Relaxed structures: Pm-3m RbCaF3(100) on P63/mmc MoTe2(0001)

5 cells of RbCaF3(100) on 9 of MoTe2(0001), with [011] along [1-100]; the film is strained by +1.7% and −2.1% in the plane and +0.3% along its normal. The learned potential PET-MAD placed the film on the substrate, for up to three pairs of terminations. DFT then relaxed up to 6 Å on each side of the interface, with the rest of the substrate held and the rest of the film rigid, and the same atoms of each slab alone.

The interface (25 Ca, 75 F, 36 Mo, 25 Rb and 72 Te atoms), relaxed in r2SCAN+rVV10:
233
Lattice="0 6.1415 0 -15.9562 -3.0708 0 0 0 61.44" pbc="T T F"
Te -14.188 -2.047 6.701
Te -10.642 -2.047 6.701
Te -12.415 1.024 6.701
Te -8.87 1.024 6.701
Te -5.324 1.024 6.701
Te -1.778 1.024 6.701
Te -7.097 4.094 6.701
Te -3.551 4.094 6.701
Te -0.005 4.094 6.701
Mo -12.417 -1.023 8.49
Mo -8.871 -1.023 8.49
Mo -5.326 -1.023 8.49
Mo -14.19 2.048 8.49
Mo -10.644 2.048 8.49
Mo -7.099 2.048 8.49
Mo -3.553 2.048 8.49
Mo -0.007 2.048 8.49
Mo -1.78 5.119 8.49
Te -14.189 -2.047 10.284
Te -10.643 -2.047 10.284
Te -12.416 1.023 10.284
Te -8.87 1.024 10.284
Te -5.325 1.024 10.284
Te -1.779 1.024 10.284
Te -7.098 4.094 10.284
Te -3.552 4.094 10.284
Te -0.006 4.094 10.284
Te -12.41 -1.024 13.762
Te -8.865 -1.024 13.762
Te -5.319 -1.024 13.762
Te -14.183 2.047 13.762
Te -10.638 2.047 13.762
Te -7.092 2.047 13.762
Te -3.546 2.047 13.762
Te 0 2.047 13.762
Te -1.773 5.118 13.762
Mo -14.183 -2.047 15.557
Mo -10.638 -2.047 15.557
Mo -12.41 1.024 15.557
Mo -8.865 1.024 15.557
Mo -5.319 1.024 15.557
Mo -1.773 1.024 15.557
Mo -7.092 4.094 15.557
Mo -3.546 4.094 15.557
Mo 0 4.094 15.557
Te -12.41 -1.024 17.352
Te -8.865 -1.024 17.352
Te -5.319 -1.024 17.352
Te -14.183 2.047 17.352
Te -10.638 2.047 17.352
Te -7.092 2.047 17.352
Te -3.546 2.047 17.352
Te 0 2.047 17.352
Te -1.773 5.118 17.352
Te -14.183 -2.047 20.882
Te -10.638 -2.047 20.882
Te -12.41 1.024 20.882
Te -8.865 1.024 20.882
Te -5.319 1.024 20.882
Te -1.773 1.024 20.882
Te -7.092 4.094 20.882
Te -3.546 4.094 20.882
Te 0 4.094 20.882
Mo -12.41 -1.024 22.677
Mo -8.865 -1.024 22.677
Mo -5.319 -1.024 22.677
Mo -14.183 2.047 22.677
Mo -10.638 2.047 22.677
Mo -7.092 2.047 22.677
Mo -3.546 2.047 22.677
Mo 0 2.047 22.677
Mo -1.773 5.118 22.677
Te -14.183 -2.047 24.472
Te -10.638 -2.047 24.472
Te -12.41 1.024 24.472
Te -8.865 1.024 24.472
Te -5.319 1.024 24.472
Te -1.773 1.024 24.472
Te -7.092 4.094 24.472
Te -3.546 4.094 24.472
Te 0 4.094 24.472
Te -14.18 1.939 27.946
Te -7.087 1.938 27.947
Te -15.949 -1.133 27.952
Te -12.41 -1.134 27.955
Te -8.855 -1.135 27.958
Te -10.634 1.94 27.961
Te -3.547 1.937 27.959
Te -5.319 5.008 27.95
Te -1.767 5.009 27.959
Mo -14.183 -2.167 29.748
Mo -15.937 0.909 29.746
Mo -12.422 0.912 29.746
Mo -8.847 0.915 29.747
Mo -5.329 0.907 29.747
Mo -1.762 0.919 29.749
Mo -7.078 3.973 29.749
Mo -3.552 3.988 29.747
Mo -10.635 3.992 29.752
Te -15.951 -1.135 31.547
Te -12.412 -1.133 31.538
Te -8.853 -1.134 31.532
Te -10.635 1.933 31.511
Te -3.548 1.935 31.52
Te -1.765 5.005 31.515
Te -14.179 1.931 31.561
Te -7.089 1.93 31.561
Te -5.313 5.005 31.553
F -15.606 -2.99 34.727
F -5.925 3.177 34.739
Ca -13.968 -1.496 34.79
F -2.849 -0.008 34.845
F -15.521 0.084 34.838
F -6.058 0.108 34.786
Ca -10.777 1.571 34.825
Ca -4.395 1.574 34.807
F -12.371 3.112 34.765
F -9.145 3.072 34.768
Ca -7.586 4.643 34.793
Ca -1.204 4.644 34.816
F -12.381 0.048 34.886
F -9.208 0.011 34.903
F -2.751 3.063 34.87
Rb -10.78 -1.506 36.943
Rb -7.585 1.549 36.924
Rb -13.97 1.569 36.943
Rb -1.192 1.556 36.923
Rb -4.4 4.636 36.94
F -13.991 -1.564 36.958
F -10.783 1.616 36.98
F -4.443 1.561 36.968
F -7.555 4.598 36.959
F -1.169 4.664 36.974
Ca -13.97 -1.511 39.184
F -15.566 0.025 39.184
F -12.375 0.025 39.184
F -9.183 0.025 39.184
F -5.992 0.025 39.184
F -2.801 0.025 39.184
Ca -10.779 1.56 39.184
Ca -4.396 1.56 39.184
F -15.566 3.095 39.184
F -12.375 3.096 39.184
F -9.183 3.095 39.184
F -5.992 3.096 39.184
F -2.801 3.095 39.184
Ca -7.588 4.631 39.184
Ca -1.205 4.631 39.184
F -13.97 -1.511 41.41
Rb -10.779 -1.511 41.41
Rb -13.97 1.56 41.41
F -10.779 1.56 41.41
Rb -7.588 1.56 41.41
F -4.396 1.56 41.41
Rb -1.205 1.56 41.41
F -7.588 4.631 41.41
Rb -4.396 4.631 41.41
F -1.205 4.631 41.41
Ca -13.97 -1.511 43.636
F -15.566 0.025 43.636
F -12.375 0.025 43.636
F -9.183 0.025 43.636
F -5.992 0.025 43.636
F -2.801 0.025 43.636
Ca -10.779 1.56 43.636
Ca -4.396 1.56 43.636
F -15.566 3.095 43.636
F -12.375 3.096 43.636
F -9.183 3.095 43.636
F -5.992 3.096 43.636
F -2.801 3.095 43.636
Ca -7.588 4.631 43.636
Ca -1.205 4.631 43.636
F -13.97 -1.511 45.862
Rb -10.779 -1.511 45.862
Rb -13.97 1.56 45.862
F -10.779 1.56 45.862
Rb -7.588 1.56 45.862
F -4.396 1.56 45.862
Rb -1.205 1.56 45.862
F -7.588 4.631 45.862
Rb -4.396 4.631 45.862
F -1.205 4.631 45.862
Ca -13.97 -1.511 48.088
F -15.566 0.025 48.088
F -12.375 0.025 48.088
F -9.183 0.025 48.088
F -5.992 0.025 48.088
F -2.801 0.025 48.088
Ca -10.779 1.56 48.088
Ca -4.396 1.56 48.088
F -15.566 3.095 48.088
F -12.375 3.096 48.088
F -9.183 3.095 48.088
F -5.992 3.096 48.088
F -2.801 3.095 48.088
Ca -7.588 4.631 48.088
Ca -1.205 4.631 48.088
F -13.965 -1.506 50.304
Rb -10.782 -1.513 50.276
Rb -13.974 1.558 50.276
F -10.774 1.565 50.304
Rb -7.591 1.558 50.276
F -4.392 1.565 50.304
Rb -1.209 1.558 50.276
F -7.583 4.635 50.304
Rb -4.4 4.629 50.276
F -1.2 4.635 50.304
Ca -13.972 -1.511 52.538
F -15.567 0.026 52.503
F -12.374 0.026 52.503
F -9.184 0.026 52.503
F -5.991 0.026 52.503
F -2.802 0.025 52.503
Ca -10.781 1.56 52.538
Ca -4.398 1.56 52.538
F -15.565 3.097 52.503
F -12.376 3.096 52.503
F -9.182 3.097 52.503
F -5.993 3.096 52.503
F -2.8 3.097 52.503
Ca -7.589 4.631 52.538
Ca -1.207 4.631 52.538
Rb -10.774 -1.507 54.531
Rb -13.965 1.564 54.531
Rb -7.583 1.564 54.531
Rb -1.2 1.564 54.531
Rb -4.392 4.634 54.531
F -13.965 -1.505 54.743
F -10.774 1.565 54.743
F -4.391 1.565 54.743
F -7.582 4.636 54.743
F -1.2 4.636 54.743

The strained slab of Pm-3m RbCaF3(100) alone (25 Ca, 75 F and 25 Rb atoms), relaxed in r2SCAN+rVV10:
125
Lattice="0 6.1415 0 -15.9562 -3.0708 0 0 0 33.6" pbc="T T F"
Ca -13.976 -1.567 6.836
F -15.572 -0.032 6.843
F -12.38 -0.032 6.848
F -9.189 -0.032 6.843
F -5.998 -0.032 6.848
F -2.807 -0.032 6.843
Ca -10.785 1.503 6.836
Ca -4.402 1.504 6.836
F -15.572 3.039 6.848
F -12.38 3.039 6.843
F -9.189 3.039 6.848
F -5.998 3.039 6.843
F -2.807 3.039 6.848
Ca -7.593 4.574 6.836
Ca -1.211 4.574 6.836
F -13.976 -1.568 8.997
Rb -10.784 -1.567 8.969
Rb -13.975 1.504 8.969
F -10.785 1.503 8.997
Rb -7.593 1.504 8.969
F -4.402 1.503 8.997
Rb -1.21 1.504 8.969
F -7.594 4.574 8.997
Rb -4.401 4.575 8.969
F -1.211 4.574 8.997
Ca -13.976 -1.568 11.217
F -15.572 -0.033 11.217
F -12.38 -0.033 11.217
F -9.189 -0.033 11.217
F -5.998 -0.033 11.217
F -2.807 -0.033 11.217
Ca -10.785 1.503 11.217
Ca -4.402 1.503 11.217
F -15.572 3.038 11.217
F -12.38 3.038 11.217
F -9.189 3.038 11.217
F -5.998 3.038 11.217
F -2.807 3.038 11.217
Ca -7.594 4.574 11.217
Ca -1.211 4.574 11.217
F -13.976 -1.568 13.443
Rb -10.785 -1.568 13.443
Rb -13.976 1.503 13.443
F -10.785 1.503 13.443
Rb -7.594 1.503 13.443
F -4.402 1.503 13.443
Rb -1.211 1.503 13.443
F -7.594 4.574 13.443
Rb -4.402 4.574 13.443
F -1.211 4.574 13.443
Ca -13.976 -1.568 15.669
F -15.572 -0.033 15.669
F -12.38 -0.033 15.669
F -9.189 -0.033 15.669
F -5.998 -0.033 15.669
F -2.807 -0.033 15.669
Ca -10.785 1.503 15.669
Ca -4.402 1.503 15.669
F -15.572 3.038 15.669
F -12.38 3.038 15.669
F -9.189 3.038 15.669
F -5.998 3.038 15.669
F -2.807 3.038 15.669
Ca -7.594 4.574 15.669
Ca -1.211 4.574 15.669
F -13.976 -1.568 17.895
Rb -10.785 -1.568 17.895
Rb -13.976 1.503 17.895
F -10.785 1.503 17.895
Rb -7.594 1.503 17.895
F -4.402 1.503 17.895
Rb -1.211 1.503 17.895
F -7.594 4.574 17.895
Rb -4.402 4.574 17.895
F -1.211 4.574 17.895
Ca -13.976 -1.568 20.121
F -15.572 -0.033 20.121
F -12.38 -0.033 20.121
F -9.189 -0.033 20.121
F -5.998 -0.033 20.121
F -2.807 -0.033 20.121
Ca -10.785 1.503 20.121
Ca -4.402 1.503 20.121
F -15.572 3.038 20.121
F -12.38 3.038 20.121
F -9.189 3.038 20.121
F -5.998 3.038 20.121
F -2.807 3.038 20.121
Ca -7.594 4.574 20.121
Ca -1.211 4.574 20.121
F -13.971 -1.563 22.337
Rb -10.788 -1.57 22.309
Rb -13.98 1.501 22.309
F -10.78 1.507 22.337
Rb -7.597 1.501 22.309
F -4.397 1.507 22.337
Rb -1.215 1.501 22.309
F -7.589 4.578 22.337
Rb -4.406 4.572 22.309
F -1.206 4.578 22.337
F -15.573 -0.032 24.536
F -12.38 -0.031 24.536
F -9.19 -0.032 24.536
F -5.997 -0.031 24.536
F -2.808 -0.032 24.536
F -15.571 3.04 24.536
F -12.382 3.039 24.536
F -9.188 3.04 24.536
F -5.999 3.039 24.536
F -2.806 3.04 24.536
Ca -13.978 -1.568 24.571
Ca -10.787 1.503 24.571
Ca -4.404 1.503 24.571
Ca -7.595 4.574 24.571
Ca -1.213 4.574 24.571
Rb -10.78 -1.565 26.564
Rb -13.971 1.506 26.564
Rb -7.589 1.506 26.564
Rb -1.206 1.506 26.564
Rb -4.397 4.577 26.564
F -13.971 -1.563 26.776
F -10.78 1.508 26.776
F -4.397 1.508 26.776
F -7.588 4.579 26.776
F -1.206 4.579 26.776

The interface (25 Ca, 75 F, 36 Mo, 25 Rb and 72 Te atoms), relaxed in r2SCAN+rVV10:
233
Lattice="0 6.1415 0 -15.9562 -3.0708 0 0 0 61.44" pbc="T T F"
Te -14.188 -2.047 6.797
Te -10.642 -2.047 6.797
Te -12.415 1.024 6.797
Te -8.87 1.024 6.797
Te -5.324 1.024 6.797
Te -1.778 1.024 6.797
Te -7.097 4.094 6.797
Te -3.551 4.094 6.797
Te -0.005 4.094 6.797
Mo -12.417 -1.023 8.587
Mo -8.871 -1.023 8.587
Mo -5.326 -1.023 8.587
Mo -14.19 2.048 8.587
Mo -10.644 2.048 8.587
Mo -7.099 2.048 8.587
Mo -3.553 2.048 8.587
Mo -0.007 2.048 8.587
Mo -1.78 5.119 8.587
Te -14.189 -2.047 10.38
Te -10.643 -2.047 10.38
Te -12.416 1.023 10.38
Te -8.87 1.024 10.38
Te -5.325 1.024 10.38
Te -1.779 1.024 10.38
Te -7.098 4.094 10.38
Te -3.552 4.094 10.38
Te -0.006 4.094 10.38
Te -12.41 -1.024 13.858
Te -8.865 -1.024 13.858
Te -5.319 -1.024 13.858
Te -14.183 2.047 13.858
Te -10.638 2.047 13.858
Te -7.092 2.047 13.858
Te -3.546 2.047 13.858
Te 0 2.047 13.858
Te -1.773 5.118 13.858
Mo -14.183 -2.047 15.654
Mo -10.638 -2.047 15.654
Mo -12.41 1.024 15.654
Mo -8.865 1.024 15.654
Mo -5.319 1.024 15.654
Mo -1.773 1.024 15.654
Mo -7.092 4.094 15.654
Mo -3.546 4.094 15.654
Mo 0 4.094 15.654
Te -12.41 -1.024 17.449
Te -8.865 -1.024 17.449
Te -5.319 -1.024 17.449
Te -14.183 2.047 17.449
Te -10.638 2.047 17.449
Te -7.092 2.047 17.449
Te -3.546 2.047 17.449
Te 0 2.047 17.449
Te -1.773 5.118 17.449
Te -14.183 -2.047 20.978
Te -10.638 -2.047 20.978
Te -12.41 1.024 20.978
Te -8.865 1.024 20.978
Te -5.319 1.024 20.978
Te -1.773 1.024 20.978
Te -7.092 4.094 20.978
Te -3.546 4.094 20.978
Te 0 4.094 20.978
Mo -12.41 -1.024 22.773
Mo -8.865 -1.024 22.773
Mo -5.319 -1.024 22.773
Mo -14.183 2.047 22.773
Mo -10.638 2.047 22.773
Mo -7.092 2.047 22.773
Mo -3.546 2.047 22.773
Mo 0 2.047 22.773
Mo -1.773 5.118 22.773
Te -14.183 -2.047 24.569
Te -10.638 -2.047 24.569
Te -12.41 1.024 24.569
Te -8.865 1.024 24.569
Te -5.319 1.024 24.569
Te -1.773 1.024 24.569
Te -7.092 4.094 24.569
Te -3.546 4.094 24.569
Te 0 4.094 24.569
Te -15.949 -1.031 28.042
Te -12.402 -1.03 28.041
Te -8.854 -1.031 28.045
Te -14.17 2.041 28.04
Te -10.623 2.041 28.041
Te -7.08 2.041 28.039
Te -3.536 2.04 28.038
Te -5.308 5.109 28.041
Te -1.761 5.11 28.044
Mo -14.176 -2.054 29.834
Mo -15.939 1.016 29.834
Mo -12.395 1.017 29.833
Mo -8.85 1.02 29.834
Mo -5.308 1.017 29.832
Mo -1.767 1.019 29.834
Mo -10.632 4.086 29.834
Mo -7.08 4.083 29.835
Mo -3.534 4.083 29.834
Te -15.949 -1.035 31.626
Te -12.409 -1.023 31.623
Te -8.856 -1.038 31.618
Te -14.161 2.046 31.624
Te -10.625 2.036 31.627
Te -7.073 2.039 31.631
Te -3.544 2.041 31.629
Te -5.306 5.119 31.619
Te -1.759 5.103 31.619
F -14.858 -2.558 34.713
F -11.8 0.56 34.728
F -5.278 0.612 34.724
F -8.631 3.452 34.703
F -2.293 3.493 34.718
Rb -14.903 0.488 34.972
Rb -2.23 0.542 34.965
Rb -8.59 0.564 34.96
Rb -11.769 3.535 34.971
Rb -5.33 3.507 34.971
Ca -14.948 -2.575 36.904
F -10.161 -1.035 36.931
F -6.978 -1.031 36.876
Ca -11.759 0.495 36.921
Ca -5.375 0.495 36.913
F -0.58 2.04 36.939
Ca -8.568 3.571 36.895
Ca -2.185 3.568 36.909
F -0.595 5.109 36.902
F -13.347 -1.046 36.992
F -13.363 2.022 37.014
F -10.163 2.033 37.009
F -6.967 2.038 36.98
F -3.789 5.093 36.975
F -3.77 2.022 37.056
F -14.992 -2.578 39.138
F -11.74 0.478 39.147
F -5.419 0.463 39.142
F -8.554 3.598 39.134
F -2.141 3.588 39.14
Rb -14.956 0.496 39.161
Rb -8.566 0.5 39.159
Rb -2.167 0.497 39.16
Rb -11.748 3.566 39.159
Rb -5.381 3.564 39.161
Ca -14.95 -2.574 41.351
F -13.354 -1.038 41.351
F -10.163 -1.038 41.351
F -6.971 -1.038 41.351
Ca -11.758 0.497 41.351
Ca -5.376 0.497 41.351
F -13.354 2.032 41.351
F -10.163 2.032 41.351
F -6.971 2.032 41.351
F -3.78 2.032 41.351
F -0.589 2.032 41.351
Ca -8.567 3.568 41.351
Ca -2.185 3.568 41.351
F -3.78 5.103 41.351
F -0.589 5.103 41.351
F -14.95 -2.574 43.577
Rb -14.95 0.497 43.577
F -11.758 0.497 43.577
Rb -8.567 0.497 43.577
F -5.376 0.497 43.577
Rb -2.185 0.497 43.577
Rb -11.758 3.568 43.577
F -8.567 3.568 43.577
Rb -5.376 3.568 43.577
F -2.185 3.568 43.577
Ca -14.95 -2.574 45.803
F -13.354 -1.038 45.803
F -10.163 -1.038 45.803
F -6.971 -1.038 45.803
Ca -11.758 0.497 45.803
Ca -5.376 0.497 45.803
F -13.354 2.032 45.803
F -10.163 2.032 45.803
F -6.971 2.032 45.803
F -3.78 2.032 45.803
F -0.589 2.032 45.803
Ca -8.567 3.568 45.803
Ca -2.185 3.568 45.803
F -3.78 5.103 45.803
F -0.589 5.103 45.803
F -14.95 -2.574 48.029
Rb -14.95 0.497 48.029
F -11.758 0.497 48.029
Rb -8.567 0.497 48.029
F -5.376 0.497 48.029
Rb -2.185 0.497 48.029
Rb -11.758 3.568 48.029
F -8.567 3.568 48.029
Rb -5.376 3.568 48.029
F -2.185 3.568 48.029
Ca -14.95 -2.574 50.255
F -13.354 -1.038 50.255
F -10.163 -1.038 50.255
F -6.971 -1.038 50.255
Ca -11.758 0.497 50.255
Ca -5.376 0.497 50.255
F -13.354 2.032 50.255
F -10.163 2.032 50.255
F -6.971 2.032 50.255
F -3.78 2.032 50.255
F -0.589 2.032 50.255
Ca -8.567 3.568 50.255
Ca -2.185 3.568 50.255
F -3.78 5.103 50.255
F -0.589 5.103 50.255
F -14.946 -2.573 52.477
Rb -14.949 0.499 52.498
F -11.754 0.498 52.477
Rb -8.567 0.499 52.498
F -5.372 0.498 52.477
Rb -2.185 0.499 52.498
Rb -11.758 3.57 52.498
F -8.563 3.569 52.477
Rb -5.376 3.57 52.498
F -2.181 3.569 52.477
Ca -14.948 -2.573 54.639
F -13.354 -1.035 54.643
F -6.972 -1.035 54.643
Ca -11.757 0.498 54.639
Ca -5.374 0.498 54.639
F -10.163 2.036 54.643
F -3.781 2.036 54.643
Ca -8.566 3.569 54.639
Ca -2.183 3.569 54.639
F -0.589 5.107 54.643
F -10.165 -1.04 54.653
F -13.356 2.031 54.653
F -6.973 2.031 54.653
F -0.591 2.031 54.653
F -3.782 5.102 54.653

The strained slab of Pm-3m RbCaF3(100) alone (25 Ca, 75 F and 25 Rb atoms), relaxed in r2SCAN+rVV10:
125
Lattice="0 6.1415 0 -15.9562 -3.0708 0 0 0 33.6" pbc="T T F"
F -14.71 -2.511 6.828
F -5.133 0.417 6.849
F -8.826 3.636 6.83
F -2.402 3.571 6.849
F -11.79 0.452 6.874
Rb -8.685 0.444 7.043
Rb -14.778 0.468 6.979
Rb -2.304 0.46 7.011
Rb -11.748 3.578 7.011
Rb -5.257 3.584 7.048
F -6.96 2.038 8.892
F -0.38 4.889 8.946
Ca -14.939 -2.582 9.017
F -6.993 -1.033 8.983
Ca -5.369 0.498 9.036
F -0.78 1.803 8.997
Ca -8.585 3.543 9.015
Ca -2.16 3.547 9.037
Ca -11.772 0.491 9.08
F -10.026 1.859 9.122
F -13.161 2.223 9.119
F -10.301 -1.179 9.155
F -13.552 -0.842 9.165
F -3.882 2.142 9.185
F -3.668 5.195 9.19
F -15.013 -2.606 11.262
Rb -14.961 0.505 11.329
F -11.758 0.499 11.293
Rb -8.559 0.481 11.312
F -5.485 0.487 11.268
Rb -2.157 0.496 11.312
Rb -11.759 3.559 11.326
F -8.493 3.553 11.259
Rb -5.394 3.568 11.302
F -2.072 3.573 11.271
Ca -14.947 -2.58 13.486
F -13.352 -1.044 13.486
F -10.161 -1.044 13.486
F -6.969 -1.044 13.486
Ca -11.756 0.491 13.486
Ca -5.374 0.491 13.486
F -13.352 2.027 13.486
F -10.161 2.026 13.486
F -6.969 2.026 13.486
F -3.778 2.027 13.486
F -0.587 2.026 13.486
Ca -8.565 3.562 13.486
Ca -2.182 3.562 13.486
F -3.778 5.097 13.486
F -0.587 5.097 13.486
F -14.947 -2.58 15.713
Rb -14.947 0.491 15.713
F -11.756 0.491 15.713
Rb -8.565 0.491 15.713
F -5.374 0.491 15.713
Rb -2.182 0.491 15.713
Rb -11.756 3.562 15.713
F -8.565 3.562 15.713
Rb -5.374 3.562 15.713
F -2.182 3.562 15.713
Ca -14.947 -2.58 17.938
F -13.352 -1.044 17.938
F -10.161 -1.044 17.938
F -6.969 -1.044 17.938
Ca -11.756 0.491 17.938
Ca -5.374 0.491 17.938
F -13.352 2.027 17.938
F -10.161 2.026 17.938
F -6.969 2.026 17.938
F -3.778 2.027 17.938
F -0.587 2.026 17.938
Ca -8.565 3.562 17.938
Ca -2.182 3.562 17.938
F -3.778 5.097 17.938
F -0.587 5.097 17.938
F -14.947 -2.58 20.165
Rb -14.947 0.491 20.165
F -11.756 0.491 20.165
Rb -8.565 0.491 20.165
F -5.374 0.491 20.165
Rb -2.182 0.491 20.165
Rb -11.756 3.562 20.165
F -8.565 3.562 20.165
Rb -5.374 3.562 20.165
F -2.182 3.562 20.165
Ca -14.947 -2.58 22.39
F -13.352 -1.044 22.39
F -10.161 -1.044 22.39
F -6.969 -1.044 22.39
Ca -11.756 0.491 22.39
Ca -5.374 0.491 22.39
F -13.352 2.027 22.39
F -10.161 2.026 22.39
F -6.969 2.026 22.39
F -3.778 2.027 22.39
F -0.587 2.026 22.39
Ca -8.565 3.562 22.39
Ca -2.182 3.562 22.39
F -3.778 5.097 22.39
F -0.587 5.097 22.39
F -14.943 -2.579 24.613
Rb -14.947 0.493 24.633
F -11.752 0.492 24.613
Rb -8.565 0.493 24.633
F -5.37 0.492 24.613
Rb -2.182 0.493 24.633
Rb -11.756 3.564 24.633
F -8.561 3.563 24.613
Rb -5.374 3.564 24.633
F -2.179 3.563 24.613
Ca -14.946 -2.579 26.774
F -13.352 -1.041 26.779
F -10.162 -1.046 26.788
F -6.97 -1.041 26.779
Ca -11.755 0.492 26.774
Ca -5.372 0.492 26.774
F -13.354 2.025 26.788
F -10.161 2.03 26.779
F -6.971 2.025 26.788
F -3.779 2.03 26.779
F -0.589 2.025 26.788
Ca -8.563 3.563 26.774
Ca -2.181 3.563 26.774
F -3.78 5.096 26.788
F -0.587 5.101 26.779
